Relaxed structures: C2/m As2Te3(001) on R-3m RbLaO2(10-14)

4 cells of As2Te3(001) on 4 of RbLaO2(10-14), with [110] along [1-210]; the film is strained by +1.1% and −2.7% in the plane and +0.9% along its normal. The learned potential PET-MAD placed the film on the substrate, for up to three pairs of terminations. DFT then relaxed up to 6 Å on each side of the interface, with the rest of the substrate held and the rest of the film rigid, and the same atoms of each slab alone.

The strained slab of C2/m As2Te3(001) alone (48 As and 72 Te atoms), relaxed in r2SCAN+rVV10:
120
Lattice="-7.4447 0 0 -3.7224 -15.5688 0 0 0 43.2" pbc="T T F"
As -6.424 -13.325 7.282
As -5.493 -9.433 7.282
As -4.564 -5.54 7.282
As -3.634 -1.648 7.279
Te -4.029 -13.925 8.095
Te -3.098 -10.035 8.093
Te -2.17 -6.143 8.094
Te -1.24 -2.249 8.094
Te -7.888 -15.018 8.773
Te -6.957 -11.125 8.774
Te -6.027 -7.234 8.774
Te -5.097 -3.34 8.772
As -4.322 -11.804 10.062
As -3.393 -7.915 10.062
As -2.463 -4.02 10.061
As -1.531 -0.128 10.062
Te -9.388 -12.426 11.216
Te -8.458 -8.534 11.217
Te -7.528 -4.642 11.216
Te -6.596 -0.749 11.217
Te -5.789 -13.508 11.801
Te -4.86 -9.617 11.802
Te -3.929 -5.726 11.8
Te -2.998 -1.833 11.801
As -3.384 -14.12 12.944
As -2.453 -10.228 12.944
As -1.522 -6.335 12.944
As -0.592 -2.443 12.944
Te -8.257 -14.864 14.423
Te -7.326 -10.971 14.423
Te -6.396 -7.079 14.423
Te -5.465 -3.187 14.423
Te -3.769 -12.004 14.899
Te -2.839 -8.111 14.899
Te -1.908 -4.219 14.899
Te -0.977 -0.327 14.899
As -8.865 -12.634 15.91
As -7.934 -8.742 15.91
As -7.004 -4.85 15.91
As -6.073 -0.958 15.91
As -5.591 -13.519 17.209
As -4.66 -9.627 17.209
As -3.73 -5.735 17.209
As -2.799 -1.843 17.209
Te -10.688 -14.16 18.23
Te -9.757 -10.268 18.23
Te -8.827 -6.376 18.23
Te -7.896 -2.484 18.23
Te -7.117 -15.191 18.712
Te -6.186 -11.299 18.712
Te -5.255 -7.407 18.712
Te -4.325 -3.515 18.712
As -3.615 -12.027 20.172
As -2.684 -8.134 20.172
As -1.754 -4.242 20.172
As -0.823 -0.35 20.172
Te -8.629 -12.673 21.282
Te -7.699 -8.78 21.282
Te -6.768 -4.888 21.282
Te -5.837 -0.996 21.282
Te -5.045 -13.708 21.924
Te -4.114 -9.816 21.924
Te -3.184 -5.924 21.924
Te -2.253 -2.031 21.924
As -10.057 -14.335 23.025
As -9.126 -10.443 23.025
As -8.196 -6.551 23.025
As -7.265 -2.658 23.025
Te -7.485 -15.079 24.504
Te -6.555 -11.187 24.504
Te -5.624 -7.294 24.504
Te -4.694 -3.402 24.504
Te -2.998 -12.219 24.98
Te -2.067 -8.326 24.98
Te -1.137 -4.434 24.98
Te -0.206 -0.542 24.98
As -8.094 -12.849 25.991
As -7.163 -8.957 25.991
As -6.232 -5.065 25.991
As -5.302 -1.173 25.991
As -4.82 -13.734 27.291
As -3.889 -9.842 27.291
As -2.959 -5.95 27.291
As -2.028 -2.058 27.291
Te -9.917 -14.375 28.311
Te -8.986 -10.483 28.311
Te -8.056 -6.591 28.311
Te -7.125 -2.699 28.311
Te -6.345 -15.406 28.793
Te -5.415 -11.514 28.793
Te -4.484 -7.622 28.793
Te -3.554 -3.73 28.793
As -10.288 -12.242 30.253
As -9.358 -8.35 30.253
As -8.427 -4.457 30.253
As -7.496 -0.565 30.253
Te -7.87 -12.879 31.366
Te -6.94 -8.986 31.366
Te -6.009 -5.094 31.366
Te -5.078 -1.202 31.366
Te -4.271 -13.95 32.021
Te -3.34 -10.058 32.021
Te -2.409 -6.166 32.021
Te -1.479 -2.274 32.021
As -9.301 -14.573 33.137
As -8.37 -10.681 33.137
As -7.44 -6.789 33.137
As -6.509 -2.897 33.137
Te -6.665 -15.271 34.516
Te -5.734 -11.379 34.516
Te -4.803 -7.487 34.516
Te -3.873 -3.595 34.516
Te -9.611 -12.472 35.109
Te -8.681 -8.58 35.109
Te -7.75 -4.687 35.109
Te -6.819 -0.795 35.109
As -7.23 -13.069 35.965
As -6.299 -9.177 35.965
As -5.369 -5.285 35.965
As -4.438 -1.393 35.965
